Relaxed point defects in SrCa2O3 (P-3m1)

Each is one defect in a periodic cell, named by the atoms that it adds and removes. Nearby atoms may have rearranged, and its site needn't be the most stable one. Unless it was free, the lattice is the bulk crystal's, which may come from another functional.

One interstitial Cu atom (Ca18CuO27Sr9, charge +1), loosely relaxed in r2SCAN:
55
Lattice="-10.4221 0 0 -5.2111 -9.0258 0 -5.2111 3.0086 8.5348" pbc="T T T"
Sr -13.909 -6.025 0.021
Sr -6.937 -6.024 0.02
Sr -12.165 -3.006 0.022
Sr -8.68 -3.006 0.021
Sr -6.955 -0.016 0.019
Sr -3.469 -0.016 0.018
Sr -10.423 -6.024 0.057
O -13.927 -8.051 1.551
O -6.917 -8.051 1.55
O -10.423 -8.038 1.562
O -12.167 -5.016 1.561
O -8.679 -5.017 1.56
O -5.212 -4.984 1.555
O -10.422 -1.971 1.553
O -6.916 -2.03 1.554
O -3.506 -2.029 1.555
Cu -10.423 0.003 2.166
Ca -12.161 -7.026 2.918
Ca -8.685 -7.026 2.918
Ca -13.906 -4.01 2.916
Ca -10.423 -4.021 2.917
Ca -6.941 -4.011 2.915
Ca -5.212 -1.022 2.918
Ca -15.634 -6.759 3.012
Ca -12.385 -1.14 3.01
Ca -8.459 -1.141 3.01
O -13.893 -5.989 4.293
O -10.422 -6.025 4.276
O -6.954 -5.989 4.293
O -15.634 -3.016 4.307
O -12.184 -3.036 4.293
O -8.662 -3.037 4.292
O -10.424 -0.009 4.25
O -6.917 -0.018 4.293
O -3.506 -0.018 4.293
Ca -12.193 -5.004 5.606
Ca -8.653 -5.004 5.607
Ca -10.423 -2.006 5.646
Ca -12.155 0.995 5.642
Ca -8.692 0.994 5.642
Ca -5.212 0.96 5.606
Ca -15.635 -4.993 5.713
Ca -13.919 -2.024 5.71
Ca -6.927 -2.025 5.71
O -17.372 -4.017 7.045
O -13.896 -4.018 7.044
O -10.423 -3.979 6.966
O -15.634 -1.007 7.044
O -12.165 -1.01 7.012
O -8.681 -1.01 7.011
O -13.862 1.978 6.967
O -10.423 2.003 7.013
O -6.984 1.978 6.966
Sr -10.424 -6.026 8.2
Sr -10.422 -0.008 8.522

One interstitial Cu atom (Ca18CuO27Sr9, charge +3, atomic moments summing to 1.8 μB), loosely relaxed in r2SCAN:
55
Lattice="-10.4221 0 0 -5.2111 -9.0258 0 -5.2111 3.0086 8.5348" pbc="T T T"
Sr -10.438 -6.018 0.036
O -14.078 -8.177 1.537
O -10.44 -8.028 1.544
O -12.18 -5.012 1.544
O -8.699 -5.009 1.542
O -5.226 -4.992 1.52
O -6.93 -2.026 1.522
O -3.511 -2.019 1.518
O -10.389 -1.791 1.536
O -6.843 -8.097 1.643
Cu -10.476 0.015 2.132
Ca -12.137 -7.005 2.924
Ca -8.736 -6.997 2.929
Ca -10.432 -4.052 2.924
Ca -13.923 -4.004 2.884
Ca -6.956 -4.003 2.883
Ca -5.231 -1.015 2.884
Ca -15.655 -6.654 3.039
Ca -12.502 -1.184 3.04
Ca -8.395 -1.179 3.007
O -10.5 0.032 4.063
O -13.897 -5.992 4.266
O -10.447 -6.012 4.256
O -6.978 -5.975 4.276
O -12.19 -3.035 4.267
O -8.69 -3.025 4.262
O -5.227 -3.01 4.282
O -6.944 -0.001 4.264
O -3.535 -0.007 4.275
Ca -12.229 -4.983 5.584
Ca -8.652 -4.981 5.58
Ca -10.444 -2.033 5.623
Ca -5.229 0.944 5.583
Ca -12.201 1.017 5.618
Ca -8.681 1.021 5.622
Ca -15.652 -4.962 5.701
Ca -13.962 -2.03 5.7
Ca -6.925 -2.028 5.696
O -10.441 -3.949 6.94
O -13.866 1.98 6.926
O -7.02 1.977 6.941
O -17.401 -4.018 7.031
O -13.899 -4.019 7.036
O -15.652 -0.988 7.032
O -12.17 -1.008 6.969
O -8.7 -1.003 6.975
O -10.432 2 6.969
Sr -10.43 -6.021 8.04
Sr -12.173 -2.988 8.517
Sr -8.707 -2.998 8.514
Sr -13.883 -0.004 8.509
Sr -10.439 -0.002 8.497
Sr -6.977 0 8.515
Sr -12.157 2.985 8.512
Sr -8.718 2.995 8.516

One interstitial Cu atom (Ca18CuO27Sr9, charge +2, atomic moments summing to 0.9 μB), loosely relaxed in r2SCAN:
55
Lattice="-10.4221 0 0 -5.2111 -9.0258 0 -5.2111 3.0086 8.5348" pbc="T T T"
Sr -6.937 -6.007 0.016
Sr -3.485 -6.017 0.013
Sr -12.165 -3.007 0.017
Sr -8.656 -3.01 0.01
Sr -6.941 -0.026 0.01
Sr -3.473 -0.014 0.021
Sr -10.422 -6.023 0.059
O -14.048 -8.154 1.524
O -6.855 -8.051 1.586
O -10.428 -8.032 1.568
O -12.161 -5.018 1.569
O -8.684 -5.011 1.568
O -5.206 -4.998 1.561
O -6.913 -2.027 1.559
O -3.486 -2.022 1.561
O -10.358 -1.868 1.574
Cu -10.474 -0.021 2.072
Ca -12.134 -7.019 2.944
Ca -8.699 -7.013 2.933
Ca -13.906 -4.015 2.916
Ca -10.412 -4.044 2.947
Ca -6.935 -4.004 2.915
Ca -5.218 -1.023 2.917
Ca -8.438 -1.149 3.033
Ca -15.636 -6.724 3.057
Ca -12.446 -1.168 3.082
O -10.456 -0.016 4.159
O -13.884 -6.001 4.291
O -10.427 -6.024 4.275
O -6.956 -5.987 4.296
O -15.63 -3.014 4.314
O -12.18 -3.044 4.298
O -8.662 -3.034 4.294
O -6.924 -0.008 4.291
O -3.516 -0.013 4.302
Ca -12.207 -4.995 5.605
Ca -8.635 -4.992 5.602
Ca -10.421 -2.006 5.646
Ca -5.213 0.942 5.606
Ca -12.153 0.994 5.643
Ca -8.692 0.993 5.645
Ca -15.634 -4.98 5.722
Ca -13.936 -2.034 5.729
Ca -6.919 -2.028 5.718
O -13.843 1.97 6.947
O -10.422 -3.955 6.956
O -12.156 -1.008 7.009
O -8.673 -1.01 7.022
O -10.416 2.001 7.013
O -7.005 1.967 6.961
O -17.379 -4.023 7.054
O -13.887 -4.023 7.053
O -15.632 -0.996 7.058
Sr -10.414 -6.022 8.071
Sr -10.416 -0.007 8.528

One interstitial Na atom (Ca18NaO27Sr9, charge +1), relaxed in r2SCAN:
55
Lattice="-10.4221 0 0 -5.2111 -9.0258 0 -5.2111 3.0086 8.5348" pbc="T T T"
Sr -13.902 -6.022 0.02
Sr -6.944 -6.022 0.019
Sr -12.165 -3.01 0.02
Sr -8.681 -3.01 0.02
Sr -6.95 -0.011 0.016
Sr -3.475 -0.011 0.015
Sr -10.423 -6.023 0.058
O -13.88 -8.022 1.537
O -6.964 -8.023 1.536
O -10.423 -2.037 1.536
O -10.422 -8.04 1.563
O -12.168 -5.016 1.561
O -8.677 -5.017 1.561
O -5.212 -4.991 1.564
O -6.922 -2.025 1.567
O -3.501 -2.024 1.567
Na -10.421 -0.015 2.183
Ca -12.159 -7.024 2.91
Ca -8.686 -7.024 2.91
Ca -13.907 -4.014 2.918
Ca -10.423 -4.019 2.908
Ca -6.939 -4.015 2.918
Ca -5.211 -1.02 2.921
Ca -15.634 -6.769 3.007
Ca -12.391 -1.14 3.011
Ca -8.453 -1.141 3.013
O -17.363 -5.992 4.288
O -13.906 -5.992 4.288
O -10.423 -6.023 4.28
O -15.634 -3.016 4.306
O -12.19 -3.023 4.289
O -8.656 -3.024 4.289
O -13.92 -0.027 4.29
O -10.422 -0.001 4.311
O -6.924 -0.027 4.29
Ca -12.192 -5.004 5.604
Ca -8.655 -5.005 5.605
Ca -5.212 0.964 5.605
Ca -15.635 -4.992 5.711
Ca -13.923 -2.026 5.71
Ca -10.423 -1.998 5.652
Ca -6.923 -2.027 5.711
Ca -12.15 0.992 5.651
Ca -8.697 0.992 5.651
O -17.369 -4.016 7.038
O -13.899 -4.016 7.038
O -10.423 -3.999 6.968
O -15.634 -1.01 7.038
O -12.163 -1.009 7.017
O -8.683 -1.009 7.016
O -13.881 1.989 6.97
O -10.423 2.002 7.017
O -6.965 1.99 6.97
Sr -10.424 -6.021 8.223
Sr -10.423 -0.006 8.528

One interstitial Mg atom (Ca18MgO27Sr9, charge +2), loosely relaxed in r2SCAN:
55
Lattice="-10.4221 0 0 -5.2111 -9.0258 0 -5.2111 3.0086 8.5348" pbc="T T T"
Sr -13.909 -6.019 0.023
Sr -6.931 -6.016 0.02
Sr -12.162 -2.994 0.022
Sr -8.677 -2.993 0.02
Sr -6.955 -0.011 0.025
Sr -3.463 -0.012 0.022
Sr -10.419 -6.017 0.068
O -14.034 -8.103 1.573
O -6.799 -8.101 1.57
O -10.418 -8.032 1.565
O -12.165 -5.009 1.564
O -8.674 -5.008 1.568
O -5.209 -4.975 1.558
O -6.912 -2.026 1.559
O -3.504 -2.024 1.558
O -10.419 -1.838 1.572
Mg -10.416 0.004 2.173
Ca -12.151 -7.018 2.922
Ca -8.687 -7.02 2.925
Ca -13.905 -4.003 2.914
Ca -10.421 -4.018 2.926
Ca -6.932 -4.004 2.916
Ca -5.206 -1.015 2.915
Ca -15.632 -6.673 3.045
Ca -12.45 -1.174 3.043
Ca -8.382 -1.176 3.047
O -10.421 0 4.121
O -13.888 -5.981 4.292
O -10.419 -6.017 4.266
O -6.951 -5.98 4.293
O -15.63 -3.007 4.315
O -12.186 -3.028 4.292
O -8.654 -3.033 4.291
O -6.912 -0.011 4.292
O -3.504 -0.014 4.29
Ca -12.203 -4.985 5.594
Ca -8.638 -4.988 5.596
Ca -10.42 -2.002 5.64
Ca -12.154 1.002 5.64
Ca -8.688 1.002 5.643
Ca -5.206 0.951 5.596
Ca -15.63 -4.974 5.734
Ca -13.927 -2.024 5.735
Ca -6.911 -2.025 5.734
O -6.99 1.981 6.95
O -10.419 -3.959 6.952
O -12.157 -1.001 7.008
O -8.682 -1.005 7.007
O -13.848 1.982 6.952
O -10.421 2.009 7.008
O -17.375 -4.015 7.057
O -13.886 -4.015 7.058
O -15.631 -0.995 7.058
Sr -10.422 -6.016 8.095
Sr -10.418 0.002 8.518

One interstitial Cl atom (Ca18ClO27Sr9, charge -1), loosely relaxed in r2SCAN:
55
Lattice="-10.4221 0 0 -5.2111 -9.0258 0 -5.2111 3.0086 8.5348" pbc="T T T"
Sr -8.686 -9.01 0.019
Sr -12.145 -3.019 0.016
Sr -5.222 -3.016 0.013
O -13.882 -8.01 0.907
O -10.377 -8.009 1.54
O -6.998 -8.007 1.537
O -12.12 -4.986 1.538
O -5.252 -4.979 1.532
O -10.432 -2.063 1.536
O -6.937 -2.062 1.534
O -3.473 -2.008 1.498
O -8.684 -5.018 1.58
Ca -15.915 -6.852 2.827
Ca -11.91 -6.876 2.84
Ca -8.684 -1.349 2.832
Ca -8.692 -7.029 2.936
Ca -13.896 -3.991 2.918
Ca -10.432 -4.02 2.937
Ca -6.942 -4.013 2.935
Ca -12.184 -1.02 2.923
Ca -5.192 -1.016 2.92
Cl -8.717 0.973 3.409
O -10.378 -5.996 4.297
O -6.999 -5.99 4.299
O -8.683 -3.077 4.302
O -12.159 -3.02 4.26
O -5.212 -3.014 4.259
O -3.479 0.002 4.261
O -13.887 -5.638 4.407
O -10.784 -0.215 4.422
O -6.607 -0.19 4.416
Ca -15.614 -4.982 5.65
Ca -13.894 -2.007 5.621
Ca -12.171 -4.982 5.654
Ca -8.684 -5.018 5.708
Ca -10.462 -2.017 5.652
Ca -6.906 -2.012 5.65
Ca -12.184 0.969 5.651
Ca -5.184 0.973 5.654
Ca -8.671 1.007 5.842
O -17.325 -3.989 6.981
O -10.464 -3.99 6.989
O -8.683 -0.98 6.999
O -13.894 1.953 6.991
O -10.397 1.993 7.003
O -6.96 1.998 7.013
O -13.897 -3.978 7.057
O -15.601 -1.027 7.06
O -12.192 -1.025 7.065
Sr -15.622 -3.008 8.519
Sr -12.174 -3.006 8.513
Sr -8.681 -2.965 8.491
Sr -13.897 -0.022 8.514
Sr -12.122 2.988 8.491
Sr -5.236 2.991 8.503

One interstitial Cl atom (Ca18ClO27Sr9, charge +1), loosely relaxed in r2SCAN:
55
Lattice="-10.4221 0 0 -5.2111 -9.0258 0 -5.2111 3.0086 8.5348" pbc="T T T"
Sr -12.141 -8.986 0.007
Sr -10.449 -6.057 0.011
Sr -8.655 -3.028 0.034
O -14.01 -8.184 1.518
O -6.925 -8.031 1.507
Cl -13.054 -6.532 1.523
O -8.691 -5.031 1.544
O -5.248 -4.993 1.453
O -12.091 -4.864 1.521
O -10.401 -2.022 1.524
O -6.938 -1.993 1.544
O -3.454 -2.025 1.504
O -10.35 -8.066 1.623
Ca -12.154 -1.008 2.844
Ca -15.622 -7.001 2.875
Ca -8.586 -7.044 2.888
Ca -13.909 -4.036 2.875
Ca -10.36 -4.007 2.925
Ca -6.921 -4.028 2.878
Ca -8.66 -1.066 2.927
Ca -5.141 -1.077 2.888
Ca -11.743 -7.251 3.383
O -17.324 -6.03 4.246
O -15.602 -3.043 4.246
O -12.17 -3.009 4.222
O -10.428 0.009 4.222
O -13.871 -6.03 4.303
O -10.268 -6 4.33
O -8.68 -3.013 4.283
O -6.884 -0.137 4.328
O -13.878 -0.012 4.287
Ca -10.521 -1.95 5.487
Ca -8.629 -5.062 5.596
Ca -15.622 -5.023 5.627
Ca -12.2 -5.004 5.617
Ca -13.879 -2.033 5.632
Ca -6.879 -2.032 5.592
Ca -12.128 0.999 5.633
Ca -8.71 1.035 5.614
Ca -5.076 0.923 5.758
O -10.551 -4.084 6.884
O -8.685 -0.851 6.881
O -6.932 1.992 6.947
O -17.406 -3.99 6.969
O -13.931 -4.016 7.005
O -15.598 -1.037 7.029
O -12.12 -1.026 6.974
O -13.85 1.988 7.029
O -10.437 2.036 7.006
Sr -8.973 -2.844 7.925
Sr -10.459 -6.037 8.463
Sr -12.211 -3.014 8.525
Sr -10.446 0.047 8.526
Sr -6.948 0.034 8.471
Sr -8.68 3.005 8.524

One interstitial Cl atom (Ca18ClO27Sr9, atomic moments summing to 0.9 μB), loosely relaxed in r2SCAN:
55
Lattice="-10.4221 0 0 -5.2111 -9.0258 0 -5.2111 3.0086 8.5348" pbc="T T T"
Sr -3.509 -5.811 0.026
Sr -6.771 -0.152 0.045
Sr -10.41 -6.017 0.133
Sr -6.99 -6.009 0.106
Sr -8.695 -3.057 0.107
Sr -12.134 -2.977 0.07
Sr -5.221 -3.023 0.072
Sr -3.429 -0.002 0.072
O -10.408 -8.026 1.642
O -6.942 -8.016 1.621
O -12.153 -5.007 1.637
O -10.412 -2.011 1.621
O -3.488 -2.018 1.565
O -8.71 -5.033 1.694
O -5.257 -5.016 1.653
O -6.969 -2.054 1.657
Cl -13.915 -8.035 1.834
Ca -12.146 -0.999 2.945
Ca -8.691 -7.047 2.994
Ca -13.906 -4.004 2.974
Ca -10.447 -4.009 2.993
Ca -6.952 -4.017 3.005
Ca -5.201 -1.024 2.977
Ca -15.833 -6.931 3.122
Ca -11.995 -6.925 3.116
Ca -8.708 -1.228 3.118
O -13.908 -5.993 4.331
O -15.622 -3.005 4.326
O -12.193 -2.999 4.313
O -13.901 -0.038 4.311
O -10.466 -0.026 4.346
O -6.933 -0.021 4.326
O -17.42 -6.012 4.395
O -10.408 -6.013 4.378
O -8.705 -3.058 4.393
Ca -15.593 -5.008 5.709
Ca -12.216 -4.969 5.71
Ca -8.714 -5.03 5.657
Ca -13.912 -2.016 5.721
Ca -10.5 -2.012 5.726
Ca -6.92 -1.968 5.701
Ca -12.205 0.937 5.73
Ca -5.201 0.927 5.71
Ca -8.696 0.996 5.659
O -10.697 -3.906 7.022
O -17.117 -3.849 6.98
O -8.686 -0.944 7.028
O -13.95 1.699 7.023
O -10.37 1.972 7.028
O -6.962 1.996 7.04
O -13.93 -4.022 7.09
O -15.656 -1.035 7.089
O -12.163 -1.01 7.097
O -18.778 -4.851 7.755
Sr -10.398 -6.011 8.381

One interstitial Ag atom (AgCa18O27Sr9, charge +1), loosely relaxed in r2SCAN:
55
Lattice="-10.4221 0 0 -5.2111 -9.0258 0 -5.2111 3.0086 8.5348" pbc="T T T"
Sr -10.422 -6.021 0.051
O -13.79 -7.968 1.492
O -10.424 -8.036 1.549
O -7.063 -7.959 1.487
O -5.211 -4.969 1.533
O -10.416 -2.127 1.498
O -6.909 -2.032 1.534
O -3.513 -2.031 1.535
O -12.168 -5.012 1.552
O -8.678 -5.012 1.551
Ag -10.436 0.011 2.146
Ca -12.147 -7.018 2.899
Ca -8.7 -7.016 2.897
Ca -13.904 -4.008 2.889
Ca -10.422 -4.03 2.897
Ca -6.942 -4.008 2.888
Ca -5.214 -1.014 2.889
Ca -15.631 -6.665 3.026
Ca -12.461 -1.185 3.027
Ca -8.395 -1.179 3.02
O -13.893 -5.971 4.281
O -10.422 -6.021 4.283
O -6.952 -5.971 4.28
O -15.634 -3.011 4.28
O -12.2 -3.04 4.283
O -8.645 -3.04 4.28
O -6.908 -0.026 4.278
O -3.517 -0.025 4.279
O -10.42 -0.009 4.384
Ca -12.2 -4.996 5.583
Ca -8.645 -4.995 5.582
Ca -10.421 -2.001 5.632
Ca -12.151 0.994 5.629
Ca -8.693 0.994 5.63
Ca -5.212 0.954 5.58
Ca -15.634 -4.976 5.709
Ca -13.933 -2.028 5.708
Ca -6.916 -2.028 5.707
O -10.422 -3.967 6.941
O -13.855 1.977 6.938
O -6.988 1.977 6.941
O -17.365 -4.011 7.021
O -13.903 -4.01 7.02
O -15.634 -1.013 7.021
O -12.167 -1.009 6.989
O -8.677 -1.008 6.991
O -10.424 2.01 6.987
Sr -10.421 -6.021 8.088
Sr -12.159 -2.999 8.528
Sr -8.685 -3.001 8.529
Sr -13.887 -0.008 8.529
Sr -10.422 -0.002 8.492
Sr -6.955 -0.007 8.532
Sr -12.151 2.999 8.528
Sr -8.695 3 8.527

One interstitial Ag atom (AgCa18O27Sr9, charge +3, atomic moments summing to 1.8 μB), loosely relaxed in r2SCAN:
55
Lattice="-10.4221 0 0 -5.2111 -9.0258 0 -5.2111 3.0086 8.5348" pbc="T T T"
Sr -10.42 -6.025 0.059
O -13.862 -8.041 1.537
O -5.206 -4.992 1.541
O -10.384 -2.059 1.542
O -6.92 -2.023 1.541
O -3.491 -2.023 1.543
O -10.423 -8.034 1.565
O -7.034 -7.96 1.576
O -12.166 -5.015 1.559
O -8.678 -5.012 1.559
Ag -10.506 0.012 1.974
Ca -12.127 -7.009 2.927
Ca -8.736 -6.991 2.939
Ca -10.415 -4.056 2.93
Ca -13.905 -4.012 2.892
Ca -6.941 -4.005 2.888
Ca -5.216 -1.017 2.889
Ca -8.4 -1.166 3.034
Ca -15.625 -6.668 3.062
Ca -12.483 -1.199 3.083
O -10.447 0.011 4.218
O -13.888 -5.985 4.286
O -10.43 -6.018 4.313
O -6.949 -5.975 4.286
O -15.628 -3.015 4.287
O -12.186 -3.041 4.288
O -8.657 -3.024 4.277
O -6.921 -0.017 4.277
O -3.52 -0.019 4.29
Ca -12.231 -4.976 5.574
Ca -8.607 -4.968 5.569
Ca -10.423 -2.02 5.638
Ca -5.216 0.911 5.579
Ca -12.165 1.005 5.632
Ca -8.673 1.008 5.64
Ca -15.632 -4.966 5.714
Ca -13.945 -2.038 5.715
Ca -6.904 -2.033 5.704
O -10.415 -3.938 6.937
O -13.825 1.965 6.927
O -7.007 1.967 6.944
O -17.374 -4.016 7.034
O -13.89 -4.017 7.041
O -15.632 -1.007 7.038
O -12.151 -1.009 6.976
O -8.677 -1.008 6.987
O -10.412 1.998 6.978
Sr -10.399 -6.023 7.912
Sr -12.151 -2.981 8.52
Sr -8.689 -2.996 8.526
Sr -13.862 -0.014 8.518
Sr -10.413 -0.004 8.509
Sr -6.959 -0.005 8.525
Sr -12.128 2.986 8.521
Sr -8.706 2.991 8.526

One interstitial Ag atom (AgCa18O27Sr9, charge -1), loosely relaxed in r2SCAN:
55
Lattice="-10.4221 0 0 -5.2111 -9.0258 0 -5.2111 3.0086 8.5348" pbc="T T T"
Sr -10.431 -6.015 0.065
O -7.095 -7.935 1.446
O -13.704 -7.872 1.459
O -5.218 -4.956 1.523
O -10.454 -2.26 1.464
O -6.89 -2.04 1.525
O -3.529 -2.031 1.524
O -10.419 -8.053 1.56
O -12.175 -5.008 1.561
O -8.665 -5.009 1.561
Ag -10.373 -0.037 2.211
Ca -12.141 -7.013 2.889
Ca -8.691 -7.022 2.877
Ca -13.905 -4.009 2.891
Ca -10.422 -4.039 2.894
Ca -6.941 -4.016 2.892
Ca -5.205 -1.011 2.894
Ca -15.628 -6.679 2.993
Ca -12.458 -1.185 3
Ca -8.338 -1.208 3.044
O -13.892 -5.975 4.282
O -10.415 -6.026 4.273
O -6.956 -5.98 4.276
O -8.655 -3.06 4.291
O -15.629 -3.017 4.276
O -12.198 -3.039 4.285
O -6.894 -0.003 4.289
O -3.514 -0.014 4.278
O -10.429 -0.003 4.519
Ca -12.187 -5.002 5.585
Ca -8.662 -5.011 5.596
Ca -10.432 -2.004 5.641
Ca -12.158 1.003 5.647
Ca -8.696 1.007 5.641
Ca -5.206 0.975 5.599
Ca -15.638 -4.983 5.693
Ca -13.931 -2.023 5.693
Ca -6.911 -2.029 5.699
O -10.432 -3.968 6.942
O -13.882 1.994 6.948
O -6.993 1.99 6.943
O -17.361 -4.008 6.991
O -13.919 -4.001 6.998
O -15.633 -1.017 6.991
O -12.194 -1.013 6.983
O -8.671 -1.013 6.969
O -10.433 2.04 6.985
Sr -10.44 -6.007 8.151
Sr -13.913 -6.018 8.53
Sr -12.171 -2.993 8.528
Sr -8.683 -2.988 8.512
Sr -13.898 0.002 8.531
Sr -10.42 -0.004 8.466
Sr -6.965 -0.012 8.511
Sr -12.165 3.006 8.532

One interstitial Ag atom (AgCa18O27Sr9, atomic moments summing to 0.5 μB), loosely relaxed in r2SCAN:
55
Lattice="-10.4221 0 0 -5.2111 -9.0258 0 -5.2111 3.0086 8.5348" pbc="T T T"
Sr -10.428 -6.018 0.056
O -7.07 -7.953 1.479
O -13.759 -7.938 1.484
O -5.214 -4.963 1.535
O -10.427 -2.174 1.489
O -6.904 -2.034 1.537
O -3.519 -2.032 1.536
O -10.418 -8.045 1.556
O -12.171 -5.009 1.559
O -8.668 -5.011 1.555
Ag -10.412 -0.008 2.163
Ca -12.145 -7.018 2.889
Ca -8.699 -7.015 2.89
Ca -13.904 -4.009 2.894
Ca -10.418 -4.032 2.891
Ca -6.944 -4.01 2.893
Ca -5.212 -1.012 2.893
Ca -15.628 -6.678 3.011
Ca -12.454 -1.183 3.016
Ca -8.382 -1.184 3.032
O -13.891 -5.976 4.284
O -10.425 -6.02 4.269
O -6.949 -5.979 4.278
O -15.632 -3.014 4.277
O -12.195 -3.04 4.284
O -8.653 -3.047 4.285
O -6.903 -0.014 4.284
O -3.511 -0.021 4.279
O -10.425 -0.005 4.426
Ca -12.195 -4.998 5.588
Ca -8.653 -5.009 5.582
Ca -10.426 -2 5.64
Ca -12.158 0.999 5.649
Ca -8.694 0.997 5.641
Ca -5.204 0.967 5.585
Ca -15.636 -4.974 5.701
Ca -13.934 -2.028 5.7
Ca -6.915 -2.028 5.698
O -10.424 -3.968 6.935
O -13.869 1.988 6.945
O -6.99 1.983 6.937
O -17.37 -4.01 7.003
O -13.911 -4.006 7.011
O -15.637 -1.01 7.003
O -12.18 -1.015 6.983
O -8.673 -1.013 6.983
O -10.425 2.027 6.981
Sr -10.431 -6.014 8.112
Sr -12.161 -3.002 8.53
Sr -8.685 -2.999 8.528
Sr -13.89 -0.005 8.527
Sr -10.422 -0.001 8.477
Sr -6.957 -0.008 8.525
Sr -12.153 3.002 8.529
Sr -8.694 3.003 8.531

One interstitial Ag atom (AgCa18O27Sr9, charge +2, atomic moments summing to 0.9 μB), loosely relaxed in r2SCAN:
55
Lattice="-10.4221 0 0 -5.2111 -9.0258 0 -5.2111 3.0086 8.5348" pbc="T T T"
Sr -8.669 -9.012 0.024
Sr -12.139 -3.006 0.024
Sr -10.421 -6.018 0.066
O -14.006 -8.084 1.462
O -5.19 -4.975 1.533
O -6.907 -2.008 1.534
O -10.43 -8.027 1.57
O -6.986 -7.817 1.579
O -12.163 -5.027 1.572
O -8.672 -5.014 1.556
O -10.27 -2.169 1.582
O -3.467 -2.001 1.569
Ag -10.777 -0.222 1.863
Ca -12.146 -7.016 2.921
Ca -8.716 -6.979 2.939
Ca -10.4 -4.067 2.944
Ca -13.924 -4.044 2.898
Ca -6.917 -3.997 2.884
Ca -5.25 -1.011 2.899
Ca -15.618 -6.797 2.97
Ca -8.477 -1.108 2.982
Ca -12.575 -1.245 3.241
O -10.466 -0.025 4.181
O -17.342 -5.976 4.27
O -13.892 -6.014 4.272
O -10.432 -6.026 4.324
O -12.2 -3.09 4.328
O -15.612 -2.998 4.295
O -8.632 -3.01 4.269
O -6.942 -0.001 4.271
O -3.564 0.004 4.327
Ca -8.576 -4.954 5.535
Ca -12.23 -4.997 5.597
Ca -10.399 -1.99 5.62
Ca -5.228 0.934 5.599
Ca -12.134 1.017 5.625
Ca -8.672 1.01 5.645
Ca -15.628 -4.994 5.687
Ca -6.923 -2.017 5.691
Ca -13.973 -2.052 5.763
O -10.397 -3.891 6.908
O -13.785 1.967 6.913
O -17.374 -4.017 7.023
O -15.636 -1.005 7.049
O -12.133 -0.989 6.956
O -8.662 -0.979 6.997
O -10.392 2.014 6.997
O -6.979 1.985 6.997
O -13.896 -4.017 7.051
Sr -10.306 -5.942 7.886
Sr -12.137 -2.95 8.507
Sr -8.67 -2.97 8.529
Sr -13.835 -0.012 8.507
Sr -10.391 0.017 8.51
Sr -12.119 3.002 8.532

One interstitial Zn atom (Ca18O27Sr9Zn, charge +2), relaxed in r2SCAN:
55
Lattice="-10.4221 0 0 -5.2111 -9.0258 0 -5.2111 3.0086 8.5348" pbc="T T T"
Sr -10.423 -6.02 0.043
Sr -1.745 -3.003 -0.001
O -10.423 -8.032 1.547
O -12.165 -5.014 1.548
O -8.681 -5.014 1.547
O -5.212 -4.979 1.534
O -6.915 -2.028 1.534
O -3.507 -2.027 1.534
O -14.022 -8.097 1.553
O -6.824 -8.098 1.554
O -10.421 -1.865 1.555
Zn -10.423 -0.002 2.166
Ca -12.149 -7.017 2.914
Ca -8.696 -7.017 2.912
Ca -13.908 -4.007 2.894
Ca -10.423 -4.025 2.912
Ca -6.938 -4.008 2.894
Ca -5.212 -1.017 2.894
Ca -15.634 -6.678 3.021
Ca -12.458 -1.178 3.022
Ca -8.387 -1.178 3.022
O -10.423 -0.004 4.135
O -13.889 -5.984 4.275
O -10.422 -6.02 4.252
O -6.958 -5.984 4.275
O -15.634 -3.011 4.29
O -12.187 -3.036 4.275
O -8.659 -3.037 4.275
O -6.913 -0.013 4.275
O -3.51 -0.013 4.275
Ca -12.203 -4.992 5.582
Ca -8.644 -4.992 5.584
Ca -10.423 -2.009 5.622
Ca -12.162 1.001 5.621
Ca -8.685 1.001 5.621
Ca -5.211 0.952 5.583
Ca -15.635 -4.974 5.709
Ca -13.934 -2.029 5.709
Ca -6.912 -2.03 5.71
O -10.424 -3.959 6.938
O -13.85 1.976 6.938
O -6.996 1.975 6.938
O -17.38 -4.019 7.039
O -13.888 -4.019 7.038
O -15.634 -0.996 7.038
O -12.163 -1.006 6.986
O -8.684 -1.006 6.984
O -10.424 2.006 6.986
Sr -10.424 -6.018 8.095
Sr -12.148 -3.007 8.533
Sr -8.697 -3.008 8.533
Sr -13.888 0.007 8.533
Sr -10.423 -0.003 8.499
Sr -12.164 2.993 8.533
Sr -8.683 2.994 8.532

One interstitial Zn atom (Ca18O27Sr9Zn), loosely relaxed in r2SCAN:
55
Lattice="-10.4221 0 0 -5.2111 -9.0258 0 -5.2111 3.0086 8.5348" pbc="T T T"
Sr -3.473 -6.014 0
Sr -12.143 -3.018 0.033
Sr -5.23 -3.019 0.032
Sr -10.426 -0.012 0.001
Sr -6.942 -0.01 0.002
Sr -3.477 0.007 0.026
O -13.897 -8.022 1.36
O -10.383 -8.003 1.52
O -6.993 -8.006 1.515
O -12.114 -4.994 1.515
O -5.257 -4.994 1.517
O -10.419 -2.052 1.526
O -6.955 -2.05 1.528
O -3.476 -2.013 1.508
O -8.685 -5.021 1.551
Ca -15.933 -6.859 2.804
Ca -11.857 -6.844 2.812
Ca -8.692 -1.31 2.842
Ca -8.685 -7.025 2.916
Ca -13.899 -3.992 2.9
Ca -10.415 -4.009 2.915
Ca -6.953 -4.01 2.916
Ca -12.179 -1.016 2.902
Ca -5.202 -1.014 2.903
Zn -8.678 1.048 3.513
O -10.372 -5.995 4.284
O -6.991 -5.998 4.283
O -13.881 -5.781 4.301
O -8.685 -3.065 4.286
O -12.157 -3.015 4.258
O -5.218 -3.016 4.256
O -10.621 -0.143 4.318
O -6.763 -0.123 4.324
O -3.478 0.003 4.256
Ca -15.62 -5.01 5.636
Ca -12.167 -5.003 5.641
Ca -13.897 -2.011 5.598
Ca -10.444 -2.018 5.648
Ca -6.932 -2.018 5.645
Ca -12.165 0.979 5.639
Ca -5.202 0.982 5.643
Ca -8.684 -5.021 5.68
Ca -8.683 0.978 5.957
O -17.355 -4.013 7.016
O -13.898 -4.006 7.007
O -10.434 -4.015 7.018
O -15.62 -1.014 7.009
O -12.175 -1.013 7.013
O -8.687 -1.034 7.038
O -13.896 1.985 7.016
O -10.438 2.007 7.024
O -6.931 2.01 7.029
Sr -15.611 -3.001 8.474
Sr -12.182 -3.001 8.475
Sr -13.898 -0.023 8.488
